Relaxed crystal structures

AlSi2Te (P-3m1), relaxed in r2SCAN+D4:
{"group": "P-3m1", "cell": {"a": 3.946, "c": 15.016}, "sites": [["Si", "2c", 0, 0, 0.0783], ["Si", "2d", "1/3", "2/3", 0.128], ["Al", "2d", "1/3", "2/3", 0.2899], ["Te", "2d", "1/3", "2/3", 0.6225]]}

Mo2Si2Te7 (P312), relaxed in r2SCAN+D4:
{"group": "P312", "cell": {"a": 7.044, "c": 15.951}, "sites": [["Mo", "1d", "1/3", "2/3", 0.5], ["Mo", "3k", 0.8335, 0.1665, 0.5], ["Te", "2g", 0, 0, 0.3867], ["Te", "6l", 0.5007, 0.0001, 0.3872], ["Si", "2h", "1/3", "2/3", 0.0729], ["Si", "2i", "2/3", "1/3", 0.0729], ["Te", "6l", 0.3352, 0.0001, 0.1324]]}

Mo2Si2Te7 (C2), relaxed in r2SCAN+rVV10:
{"group": "C2", "cell": {"a": 7.045, "b": 12.202, "c": 15.876, "beta": 102.74}, "sites": [["Mo", "2a", 0, 0, 0], ["Mo", "2a", 0, 0.4973, 0], ["Mo", "4c", 0.2515, 0.2491, 0.0004], ["Si", "4c", 0.0372, 0.5817, 0.5752], ["Si", "4c", 0.037, 0.9151, 0.5748], ["Te", "4c", 0.0586, 0.6639, 0.1161], ["Te", "4c", 0.0579, 0.1672, 0.1161], ["Te", "4c", 0.1016, 0.4176, 0.3619], ["Te", "4c", 0.093, 0.7488, 0.362], ["Te", "4c", 0.1004, 1.0787, 0.3618], ["Te", "4c", 0.1945, 0.4155, 0.8839], ["Te", "4c", 0.1908, 0.9157, 0.883]]}

GaSiTe (P-3m1), relaxed in r2SCAN+D4:
{"group": "P-3m1", "cell": {"a": 3.967, "c": 11.76}, "sites": [["Si", "2d", "1/3", "2/3", 0.031], ["Ga", "2d", "1/3", "2/3", 0.2349], ["Te", "2d", "1/3", "2/3", 0.6542]]}

GaSiTe (P-3m1), relaxed in r2SCAN+D4:
{"group": "P-3m1", "cell": {"a": 3.982, "c": 23.396}, "sites": [["Si", "2c", 0, 0, 0.0504], ["Si", "2d", "1/3", "2/3", 0.0814], ["Ga", "2d", "1/3", "2/3", 0.1834], ["Te", "2d", "1/3", "2/3", 0.7614], ["Te", "2d", "1/3", "2/3", 0.3931], ["Ga", "2c", 0, 0, 0.4484]]}
